Relaxed structures from a DFT study of Cl on O's site next to F on O's site in Al2O3 (R-3c)

They can include metastable forms, forms that only their symmetry keeps from distorting, and reference structures, such as a clean host or a free molecule. Many lattices were held, and may come from another functional. Learned potentials proposed many of the starting structures, and made any amorphous part.

A supercell with the defect (76 Al, 1 Cl, 1 F and 112 O atoms), relaxed in r2SCAN:
190
Lattice="4.7596 10.9917 -4.3321 7.1393 -9.6178 -4.3321 -11.8989 -1.374 -4.3321" pbc="T T T"
Al -0.01 -0.006 -11.068
Al 0.001 -2.747 -10.594
Al -2.379 1.381 -10.59
Al 2.361 1.375 -10.581
O -0.916 -4.129 -9.756
O -3.103 -2.866 -9.759
O 1.653 -2.827 -9.754
O -0.729 -1.263 -9.751
O 4.032 -1.248 -9.752
O 6.205 0.032 -9.759
O 4.021 1.278 -9.758
O -0.923 4.129 -9.752
O -3.108 5.39 -9.75
O -3.11 -5.386 -9.748
O -3.307 0.006 -9.743
O 1.447 0.007 -9.74
O -0.736 1.262 -9.731
O -3.108 2.861 -9.735
O 1.639 2.858 -9.735
Al -2.385 -1.372 -8.966
Al -4.766 -5.485 -8.903
Al 0.021 -5.471 -8.899
Al 2.387 -1.361 -8.91
Al 7.142 -1.348 -8.927
Al -4.759 2.742 -8.91
Al 4.769 2.749 -8.905
Al 0.005 2.757 -8.907
Al -2.38 6.884 -8.912
Al -2.387 -4.154 -8.45
Al -4.783 -8.227 -8.409
Al 2.401 -4.111 -8.431
Al -4.769 -0.013 -8.434
Al 0.007 0.001 -8.423
Al 4.766 0.01 -8.437
Al 9.521 0.001 -8.415
Al 2.386 4.115 -8.408
Al -2.365 4.159 -8.447
Al -4.774 8.236 -8.428
O -6.454 -0.178 -7.66
O -3.872 -9.623 -7.579
O -6.412 -8.355 -7.559
O -1.736 -8.348 -7.556
O -4.046 -6.751 -7.568
O -6.23 -5.496 -7.587
O -1.476 -5.491 -7.57
O 3.32 -5.488 -7.586
O -4.038 -4.236 -7.594
O 0.748 -4.238 -7.589
O 5.503 -4.203 -7.588
O -6.444 -2.671 -7.608
O -1.597 -2.689 -7.637
O 3.11 -2.628 -7.589
O 7.876 -2.634 -7.577
O -3.835 -1.418 -7.601
O 0.926 -1.374 -7.584
O 5.685 -1.366 -7.597
O 10.447 -1.374 -7.573
O -1.654 -0.129 -7.579
O 3.11 -0.106 -7.591
O 7.87 -0.114 -7.577
O -4 1.495 -7.555
O 0.727 1.488 -7.572
O 5.485 1.487 -7.576
O 10.246 1.485 -7.562
O 3.302 2.745 -7.574
O 8.058 2.75 -7.565
O -1.413 2.793 -7.618
O 0.745 4.018 -7.57
O 5.488 4.01 -7.569
O -4.009 4.054 -7.595
O -6.406 5.613 -7.585
O -1.643 5.624 -7.582
O 3.11 5.601 -7.574
O -3.835 6.885 -7.588
O 0.925 6.866 -7.584
O -6.416 8.129 -7.577
O -1.665 8.152 -7.59
O -4.06 9.725 -7.568
O 0.673 -6.739 -7.536
O -6.179 2.742 -7.533
Al 9.527 -2.751 -6.75
Al 4.763 -2.732 -6.754
Al 7.137 1.368 -6.75
Al -2.284 1.465 -6.807
Al -7.146 -6.866 -6.745
Al 2.381 -6.858 -6.715
Al -2.413 -6.85 -6.711
Al -4.812 -2.779 -6.746
Al 0.061 -2.776 -6.746
Al -7.128 1.298 -6.698
Al 2.383 1.37 -6.738
Al 0.01 5.508 -6.739
Al 4.757 5.49 -6.727
Al -4.76 5.55 -6.742
Al -2.388 9.641 -6.741
Al -2.297 -1.599 -6.397
Al 2.442 -9.605 -6.331
Al -4.771 -5.495 -6.257
Al -7.258 -1.432 -6.32
Al 2.38 -1.37 -6.265
Al 7.143 -1.383 -6.277
Al -9.511 2.746 -6.256
Al 4.758 2.741 -6.254
Al -4.649 2.884 -6.293
Al -2.365 6.897 -6.265
Al 7.135 6.858 -6.255
Al -0.016 -5.509 -6.245
Al 4.765 -5.476 -6.234
Al 0.034 2.769 -6.242
Al 2.386 6.866 -6.245
O -8.073 0.003 -5.461
O -2.939 2.722 -5.48
O 4.05 -9.757 -5.36
O 1.647 -8.129 -5.404
O 6.396 -8.123 -5.411
O -0.939 -6.872 -5.398
O -3.121 -5.613 -5.407
O 1.642 -5.6 -5.41
O 6.414 -5.589 -5.395
O -5.498 -4.023 -5.421
O -0.737 -4.017 -5.419
O 4.023 -3.999 -5.418
O -8.111 -2.784 -5.43
O -3.312 -2.792 -5.443
O 1.46 -2.755 -5.425
O 6.215 -2.746 -5.426
O -5.601 -1.564 -5.445
O -10.311 -1.53 -5.411
O -0.732 -1.511 -5.441
O 4.026 -1.49 -5.442
O 1.64 0.107 -5.424
O 6.418 0.099 -5.437
O -10.462 1.384 -5.401
O -0.916 1.366 -5.416
O 3.826 1.363 -5.428
O 1.661 2.638 -5.402
O 6.411 2.63 -5.401
O -7.885 2.655 -5.38
O 4.044 4.222 -5.398
O -5.477 4.31 -5.438
O -0.689 4.261 -5.411
O -3.286 5.532 -5.418
O 1.478 5.498 -5.404
O 6.22 5.486 -5.402
O 4.035 6.744 -5.409
O -0.715 6.777 -5.426
O 1.675 8.327 -5.376
O 6.39 8.331 -5.421
O 3.838 9.603 -5.413
O 3.855 -6.804 -5.334
Cl -3.283 -0.008 -5.289
Al -5.481 0.175 -4.984
F -5.001 1.983 -4.834
Al 4.744 -8.241 -4.569
Al -2.394 -4.14 -4.556
Al 2.373 -4.128 -4.568
Al -9.616 -0.047 -4.572
Al -0.004 -0.012 -4.579
Al 4.757 -0.02 -4.617
Al 2.397 4.121 -4.561
Al -2.336 4.185 -4.577
Al 4.751 8.233 -4.574
Al 2.38 -6.871 -4.083
Al -0.015 -2.768 -4.094
Al 4.739 -2.764 -4.108
Al -4.751 -2.705 -4.06
Al 2.377 1.369 -4.086
Al -7.319 1.451 -4.054
Al 0.027 5.513 -4.09
Al 4.778 5.482 -4.071
Al -2.33 1.499 -3.906
O 3.089 -2.872 -3.26
O 0.703 -1.278 -3.271
O 3.254 -0.051 -3.286
O -6.257 0.062 -3.296
O 3.095 -5.382 -3.229
O 0.911 -4.132 -3.25
O -1.653 -2.868 -3.249
O -1.443 0.007 -3.232
O 0.728 1.266 -3.241
O -1.586 2.943 -3.211
O 3.12 2.855 -3.24
O 0.943 4.132 -3.239
O 3.126 5.38 -3.239
O -4.029 -1.345 -3.127
O -3.845 1.331 -2.979
Al -2.388 -1.394 -2.377
Al 2.327 -1.408 -2.417
Al 0.038 2.767 -2.376
Al -0.03 -0.003 -1.925
